Relaxed point defects in Rh2BeO4 (Pnma)

Each is one defect in a periodic cell, named by the atoms that it adds and removes. Nearby atoms may have rearranged, and its site needn't be the most stable one. Unless it was free, the lattice is the bulk crystal's, which may come from another functional.

One O vacancy (Be16O63Rh32), relaxed in HSE06:
111
Lattice="0 -5.8111 -9.1188 0 0 -18.2376 10.0716 5.8111 0" pbc="T T T"
Be 0.937 -4.358 -25.37
Rh 5.025 -2.907 -25.072
O 8.457 -0.115 -23.996
O 3.37 -2.753 -23.874
O 5.587 -1.453 -23.79
Be 4.076 -1.46 -23.097
Rh 0.049 -5.718 -22.798
Rh 0.049 -2.999 -22.798
Rh 7.375 -1.439 -22.809
O 6.668 0.151 -21.721
O 1.623 -3.069 -21.576
O 4.068 -1.451 -21.521
O 9.526 1.453 -21.489
Be 0.949 -4.358 -20.78
Rh 2.326 -1.449 -20.509
Rh 5.035 -0.001 -20.518
Rh 7.742 1.453 -20.519
O 0.555 -1.447 -19.514
O 5.999 1.453 -19.512
O 8.44 -0.151 -19.443
O 8.44 3.056 -19.443
O 3.406 -2.759 -19.314
O 3.401 -0.148 -19.31
O 0.959 -4.358 -19.222
O 5.592 -1.457 -19.239
Be 4.09 -1.459 -18.535
Rh 7.361 -1.456 -18.243
Rh 2.705 1.453 -18.223
Rh 10.068 2.909 -18.229
Be 5.983 1.453 -17.935
O 6.662 0.147 -17.157
O 4.475 1.453 -17.239
O 6.662 2.759 -17.157
O 9.108 4.366 -17.228
O 1.626 -3.057 -17.029
O 4.073 -1.454 -16.963
O 1.624 0.161 -16.994
O 9.513 1.453 -16.952
Be 0.949 -4.358 -16.252
Rh 5.034 -2.905 -15.958
Rh 5.025 0.001 -15.953
Rh 7.747 1.453 -15.96
Rh 2.327 -1.456 -15.949
Be 9.137 4.39 -15.65
O 0.573 -1.412 -14.952
O 5.996 1.453 -14.958
O 8.452 -0.166 -14.892
O 8.452 3.072 -14.892
O 3.403 -2.76 -14.754
O 3.37 -0.152 -14.755
O 0.963 -4.358 -14.679
O 5.587 -1.452 -14.671
Be 4.076 -1.446 -13.978
Rh 0.011 -2.886 -13.687
Rh 7.375 -1.467 -13.69
Rh 2.6 1.453 -13.669
Be 5.979 1.453 -13.388
O 4.468 1.453 -12.705
O 9.126 4.38 -12.693
O 6.671 0.147 -12.614
O 6.671 2.758 -12.614
O 1.633 -3.052 -12.471
O 1.623 0.163 -12.457
O 4.068 -1.454 -12.402
O 9.52 1.453 -12.414
Be 0.944 -4.358 -11.7
Rh 5.035 -2.905 -11.399
Rh 2.326 -1.457 -11.39
Rh 5.034 0.003 -11.41
Rh 7.75 1.453 -11.415
Rh 5.034 2.903 -11.41
Be 9.127 4.363 -11.113
O 0.555 -1.459 -10.395
O 6.001 1.453 -10.405
O 8.448 -0.149 -10.329
O 8.448 3.054 -10.329
O 3.401 -2.757 -10.191
O 3.406 -0.146 -10.195
O 0.962 -4.358 -10.119
O 5.592 -1.448 -10.12
Be 4.09 -1.447 -9.417
Rh 7.361 -1.45 -9.124
Rh 10.07 0.003 -9.111
Rh 2.709 1.453 -9.108
Rh 10.07 2.902 -9.111
Rh 10.068 5.808 -9.11
Be 5.984 1.453 -8.828
O 4.481 1.453 -8.124
O 9.108 4.35 -8.11
O 6.662 0.147 -8.049
O 6.662 2.758 -8.049
O 1.624 -3.067 -7.876
O 1.626 0.151 -7.91
O 4.073 -1.451 -7.844
O 9.52 1.453 -7.804
Rh 2.327 -1.449 -6.83
Rh 5.034 -0.001 -6.839
Rh 7.738 1.453 -6.843
Be 9.137 4.327 -6.531
O 0.573 -1.494 -5.833
O 5.995 1.453 -5.836
O 8.457 3.021 -5.758
O 3.403 -0.146 -5.635
Rh 0.011 -0.019 -4.569
Rh 2.71 1.453 -4.553
Be 5.984 1.453 -4.262
O 4.481 1.453 -3.562
O 9.126 4.337 -3.574
O 6.668 2.755 -3.483
O 1.633 0.147 -3.352
Be 9.127 4.354 -1.994
